Relaxed structures: MnPd6In

In MnPd6In, every Pd atom was replaced by Ni or Pt. Each began in the structure of MnPd6In, and the atoms and the lattice relaxed within its symmetry.

MnPd6In (P4/mmm), spin-polarized, relaxed in MS-B86bl (VASP):
{"group": "P4/mmm", "cell": {"a": 3.937, "c": 7.87}, "sites": [["In", "1b", 0, 0, 0.5], ["Mn", "1a", 0, 0, 0], ["Pd", "1c", 0.5, 0.5, 0], ["Pd", "1d", 0.5, 0.5, 0.5], ["Pd", "4i", 0, 0.5, 0.2424]]}

MnPd6In (P4/mmm), spin-polarized, relaxed in MS2 (VASP):
{"group": "P4/mmm", "cell": {"a": 3.919, "c": 7.835}, "sites": [["In", "1b", 0, 0, 0.5], ["Mn", "1a", 0, 0, 0], ["Pd", "1c", 0.5, 0.5, 0], ["Pd", "1d", 0.5, 0.5, 0.5], ["Pd", "4i", 0, 0.5, 0.242]]}

MnNi6In (P4/mmm), spin-polarized, relaxed in PBEsol (VASP):
{"group": "P4/mmm", "cell": {"a": 3.607, "c": 7.139}, "sites": [["In", "1b", 0, 0, 0.5], ["Mn", "1a", 0, 0, 0], ["Ni", "1c", 0.5, 0.5, 0], ["Ni", "1d", 0.5, 0.5, 0.5], ["Ni", "4i", 0, 0.5, 0.2342]]}

MnNi6In (P4/mmm), spin-polarized, relaxed in MS2 (VASP) (doubtful):
{"group": "P4/mmm", "cell": {"a": 3.619, "c": 7.129}, "sites": [["In", "1b", 0, 0, 0.5], ["Mn", "1a", 0, 0, 0], ["Ni", "1c", 0.5, 0.5, 0], ["Ni", "1d", 0.5, 0.5, 0.5], ["Ni", "4i", 0, 0.5, 0.2367]]}

MnPt6In (P4/mmm), spin-polarized, relaxed in MS-B86bl (VASP):
{"group": "P4/mmm", "cell": {"a": 3.937, "c": 7.88}, "sites": [["In", "1b", 0, 0, 0.5], ["Mn", "1a", 0, 0, 0], ["Pt", "1c", 0.5, 0.5, 0], ["Pt", "1d", 0.5, 0.5, 0.5], ["Pt", "4i", 0, 0.5, 0.241]]}

MnPt6In (P4/mmm), spin-polarized, relaxed in MS2 (VASP):
{"group": "P4/mmm", "cell": {"a": 3.926, "c": 7.86}, "sites": [["In", "1b", 0, 0, 0.5], ["Mn", "1a", 0, 0, 0], ["Pt", "1c", 0.5, 0.5, 0], ["Pt", "1d", 0.5, 0.5, 0.5], ["Pt", "4i", 0, 0.5, 0.2408]]}

MnNi6In (P4/mmm), held on the lattice of MnPd6In, spin-polarized, relaxed in PBEsol (VASP):
{"group": "P4/mmm", "cell": {"a": 3.918, "c": 7.78}, "sites": [["In", "1b", 0, 0, 0.5], ["Mn", "1a", 0, 0, 0], ["Ni", "1c", 0.5, 0.5, 0], ["Ni", "1d", 0.5, 0.5, 0.5], ["Ni", "4i", 0, 0.5, 0.2275]]}

MnNi6In (P4/mmm), held on the lattice of MnPd6In, spin-polarized, relaxed in MS2 (VASP):
{"group": "P4/mmm", "cell": {"a": 3.919, "c": 7.834}, "sites": [["In", "1b", 0, 0, 0.5], ["Mn", "1a", 0, 0, 0], ["Ni", "1c", 0.5, 0.5, 0], ["Ni", "1d", 0.5, 0.5, 0.5], ["Ni", "4i", 0, 0.5, 0.2332]]}
